Relaxed surfaces of CaFeIrSi2 (I-4m2)

Miller indices refer to the conventional cell with roughly a = 4.0 Å, c = 9.9 Å. A slab's termination, or an adsorbate's site, needn't be the most stable one. Unless it was free, the lattice is the bulk crystal's, which may come from another functional.

A (001) slab (12 Ca, 12 Fe, 12 Ir and 24 Si atoms), relaxed in r2SCAN:
60
Lattice="7.9726 0 0 0 8.0597 0 0 0 30.188" pbc="T T F"
Ca 3.992 0 7.764
Ca 0.006 4.03 7.764
Si 2 2.014 8.864
Si 5.986 2.016 8.863
Si 2 6.046 8.863
Si 5.986 6.044 8.864
Fe 1.96 0 10.062
Fe 6.031 0 10.063
Ir 0.007 1.998 10.072
Ir 3.994 2.033 10.072
Fe 2.045 4.03 10.063
Fe 5.947 4.03 10.062
Ir 3.993 6.027 10.072
Ir 0.008 6.062 10.072
Si 3.997 0 11.25
Si 0.011 4.03 11.25
Si 0.013 0 11.321
Si 3.999 4.03 11.321
Ca 2.008 2.016 12.541
Ca 5.996 2.014 12.547
Ca 2.01 6.044 12.547
Ca 5.994 6.046 12.541
Si 3.996 0.001 13.801
Si 0.01 4.031 13.801
Si 3.996 4.028 13.831
Si 0.01 8.058 13.831
Ir 2.011 0.005 15.077
Fe 0.001 2.02 15.068
Fe 3.977 2.009 15.071
Ir 1.999 4.025 15.08
Ir 5.997 4.035 15.077
Fe 7.964 6.039 15.071
Fe 3.987 6.05 15.068
Ir 5.985 8.054 15.08
Si 2.006 2.015 16.331
Si 5.991 2.015 16.307
Si 2.004 6.045 16.307
Si 5.993 6.044 16.331
Ca 4.005 0.001 17.611
Ca 0.019 4.031 17.611
Ca 4.005 4.029 17.605
Ca 0.018 8.058 17.605
Si 6.003 2.015 18.829
Si 2.016 6.044 18.829
Si 2.014 2.015 18.906
Si 6.001 6.045 18.906
Fe 6.002 0.043 20.079
Ir 0.004 2.014 20.106
Ir 4.03 2.015 20.103
Fe 6.001 3.987 20.078
Fe 2.016 4.072 20.079
Ir 0.044 6.045 20.103
Ir 3.99 6.044 20.106
Fe 2.015 8.017 20.078
Si 4.005 0.001 21.328
Si 0.018 4.031 21.328
Si 4.007 4.029 21.329
Si 0.02 8.059 21.329
Ca 2.013 2.016 22.427
Ca 6 6.045 22.427

A (001) slab (6 Ca, 6 Fe, 6 Ir and 12 Si atoms), relaxed in r2SCAN with the first 10 atoms held:
30
Lattice="4.0298 0 0 0 7.9726 0 0 0 28.9423" pbc="T T F"
Si 2.015 2.016 12.566
Si 2.015 6.002 12.566
Ir 2.015 0.025 13.836
Fe 0 2.004 13.825
Ir 2.015 4.011 13.836
Fe 0 5.99 13.825
Si 0 0.027 15.094
Si 0 4.013 15.094
Ca 2.015 2.025 16.376
Ca 2.015 6.011 16.376
Si 0 0.006 7.639
Si 0 3.993 7.639
Fe 2.015 0.001 8.78
Ir 0 1.999 8.829
Fe 2.015 3.988 8.78
Ir 0 5.985 8.829
Si 2.015 2.01 10.047
Si 2.015 5.996 10.047
Ca 0 0.023 11.317
Ca 0 4.009 11.317
Si 0 0.031 17.615
Si 0 4.018 17.615
Fe 2.015 0.02 18.878
Ir 0 2.025 18.916
Fe 2.015 4.007 18.878
Ir 0 6.011 18.916
Si 2.015 2.02 20.218
Si 2.015 6.006 20.218
Ca 0 0.031 21.302
Ca 0 4.018 21.302

A (105) slab (6 Ca, 6 Fe, 6 Ir and 12 Si atoms, net moment 0.8 μB), relaxed in r2SCAN with the first 12 atoms held:
30
Lattice="4.0298 0 0 2.0149 11.167 0 0 0 25.6408" pbc="T T F"
Ca 2.015 3.048 10.911
Si 4.03 0.707 11.12
Ir 2.015 9.523 11.351
Fe 2.015 0.126 12.237
Si 4.03 8.956 12.473
Ca 2.015 6.602 12.716
Si 4.03 4.261 12.925
Ir 4.03 1.911 13.156
Fe 2.015 3.681 14.042
Si 2.015 1.343 14.278
Ca 2.015 10.157 14.521
Si 4.03 7.815 14.729
Si 2.015 4.704 7.646
Ir 2.015 2.432 7.981
Fe 4.03 4.178 8.663
Si 4.03 1.779 8.877
Ca 4.03 10.629 9.055
Si 2.015 8.259 9.373
Ir 2.015 5.952 9.587
Fe 4.03 7.744 10.43
Si 4.03 5.412 10.691
Ir 4.03 5.451 14.966
Fe 2.015 7.256 15.794
Si 2.015 4.874 16.111
Ca 4.03 2.557 16.312
Si 2.015 0.245 16.561
Ir 4.03 9.027 16.738
Fe 2.015 10.725 17.449
Si 2.015 8.436 17.821
Ca 4.03 6.209 17.968
